Relaxed structures: In0.9375Al0.0625As0.6875Sb0.3125/In0.3125Ga0.6875As0.1875Sb0.8125 on In0.25Ga0.75Sb(001)

Each layer is strained to the substrate's lattice, and an alloy is one quasirandom cell.

Bulk In0.9375Al0.0625As0.6875Sb0.3125, strained in its (001) plane (1 Al, 11 As, 15 In and 5 Sb atoms), relaxed in r2SCAN+rVV10:
32
Lattice="8.7879 0 0 0 8.7879 0 0 0 12.3615" pbc="T T T"
In 0.005 4.404 0.566
In 4.394 4.288 0.686
In 0.079 8.781 0.665
In 4.298 0.094 0.788
Sb 2.16 4.393 2.316
Sb 6.632 4.398 2.317
As 2.16 8.775 2.344
Sb 6.611 8.779 2.348
In 2.111 2.115 3.908
In 6.685 2.208 4.004
In 2.21 6.654 3.974
In 6.568 6.573 4.064
As 0.029 2.186 5.509
As 0.017 6.606 5.493
Sb 4.374 2.277 5.565
As 4.37 6.502 5.581
In 0.002 0.008 6.986
In 0.018 4.392 6.969
Al 4.381 4.491 7.061
In 4.394 8.699 7.072
As 2.275 4.401 8.412
As 6.52 4.403 8.41
As 2.17 0.007 8.496
As 6.62 0.006 8.493
In 2.119 6.576 9.913
In 6.672 6.59 9.933
In 2.211 2.222 9.962
In 6.577 2.207 9.979
As 0.014 2.188 11.469
As 4.38 2.167 11.498
As 0.015 6.605 11.478
Sb 4.382 6.612 11.524

Bulk In0.3125Ga0.6875As0.1875Sb0.8125, strained in its (001) plane (3 As, 11 Ga, 5 In and 13 Sb atoms), relaxed in r2SCAN+rVV10:
32
Lattice="8.7879 0 0 0 8.7879 0 0 0 12.1947" pbc="T T T"
In 4.403 8.644 0.644
In 8.782 8.761 0.733
In 4.473 4.52 0.759
Ga 8.691 4.459 0.841
Sb 2.118 4.415 2.344
As 6.663 4.526 2.277
Sb 6.569 8.668 2.367
Sb 2.218 8.78 2.432
In 6.598 2.315 3.765
Ga 6.612 6.476 3.801
Ga 2.195 2.243 3.9
Ga 2.181 6.556 3.913
Sb 4.444 6.537 5.338
Sb 4.353 2.234 5.433
Sb 8.74 6.553 5.367
Sb 0.045 2.222 5.464
Ga 4.42 8.752 6.836
Ga 4.499 4.416 6.933
Ga 8.766 8.738 6.867
Ga 8.683 4.435 6.963
Sb 2.214 4.493 8.299
Sb 2.205 8.67 8.333
As 6.573 4.413 8.368
Sb 6.589 8.783 8.388
Ga 6.596 2.319 9.767
Ga 6.522 6.486 9.83
In 2.168 2.221 9.877
Ga 2.288 6.54 9.916
As 4.416 6.54 11.232
Sb 8.783 6.48 11.322
Sb 4.511 2.225 11.363
Sb 8.651 2.335 11.445

A superlattice of the two layers (1 Al, 19 As, 15 Ga, 32 In and 29 Sb atoms), relaxed in r2SCAN:
96
Lattice="8.7879 0 0 0 8.7879 0 0 0 36.838" pbc="T T T"
In 0.037 4.422 0.708
In 4.364 4.402 0.768
In 0.089 8.735 0.846
In 4.291 8.753 0.796
Sb 2.176 4.419 2.439
Sb 6.617 4.413 2.374
As 2.206 8.723 2.434
Sb 6.569 8.746 2.415
In 2.143 2.095 3.951
In 6.659 2.202 4.031
In 2.212 6.65 4.096
In 6.565 6.56 4.143
As 0.026 2.177 5.509
Sb 4.38 2.281 5.617
As 0.005 6.606 5.564
As 4.38 6.499 5.654
In 8.785 0.021 7.017
In 0.013 4.374 6.989
Al 4.384 4.488 7.104
In 4.398 8.707 7.103
As 2.273 4.396 8.421
As 6.517 4.395 8.428
As 2.172 0.009 8.503
As 6.617 0.008 8.507
In 2.131 6.576 9.905
In 6.659 6.59 9.929
In 2.217 2.22 9.953
In 6.566 2.202 9.975
As 0.01 2.194 11.418
As 0.015 6.607 11.433
As 4.377 2.154 11.487
Sb 4.381 6.626 11.532
In 0.078 0.003 12.945
In 8.78 4.404 12.859
In 4.402 4.279 13.012
In 4.287 0.109 13.167
Sb 2.144 4.382 14.586
Sb 6.642 4.396 14.622
As 2.104 0.019 14.664
Sb 6.656 0.016 14.651
In 2.033 2.155 16.224
In 2.155 6.639 16.21
In 6.756 2.22 16.316
In 6.618 6.588 16.331
Sb 4.374 2.202 17.744
As 4.352 6.594 17.702
As 0.032 6.505 17.816
As 0.024 2.317 17.93
In 0.041 8.77 19.226
In 4.437 4.507 19.305
Ga 8.759 4.456 19.269
In 4.34 8.682 19.274
As 6.704 4.51 20.698
Sb 6.601 8.686 20.837
Sb 2.103 4.422 20.875
Sb 2.176 8.779 21.018
In 6.627 2.327 22.225
Ga 6.639 6.466 22.23
Ga 2.172 2.255 22.416
Ga 2.169 6.548 22.441
Sb 4.47 6.534 23.781
Sb 4.368 2.24 23.876
Sb 8.723 6.547 23.85
Sb 0.033 2.228 23.96
Ga 8.758 8.736 25.332
Ga 4.431 8.755 25.267
Ga 4.511 4.417 25.369
Ga 8.674 4.436 25.43
Sb 2.221 4.491 26.721
As 6.568 4.414 26.801
Sb 2.213 8.67 26.763
Sb 6.581 8.784 26.83
Ga 6.594 2.326 28.18
Ga 6.516 6.479 28.241
In 2.172 2.225 28.3
Ga 2.294 6.534 28.329
As 4.425 6.525 29.629
Sb 8.774 6.468 29.709
Sb 4.521 2.236 29.765
Sb 8.641 2.343 29.844
In 4.425 8.64 31.191
In 8.757 8.754 31.285
In 4.486 4.521 31.359
Ga 8.675 4.463 31.432
Sb 2.115 4.411 32.892
As 6.662 4.528 32.9
Sb 6.562 8.659 32.936
Sb 2.223 8.775 32.906
Ga 2.198 2.204 34.378
In 6.594 2.289 34.354
Ga 6.605 6.498 34.411
Ga 2.192 6.586 34.396
Sb 4.298 2.198 35.948
Sb 0.016 6.609 35.876
Sb 4.384 6.565 35.875
Sb 0.098 2.158 35.958
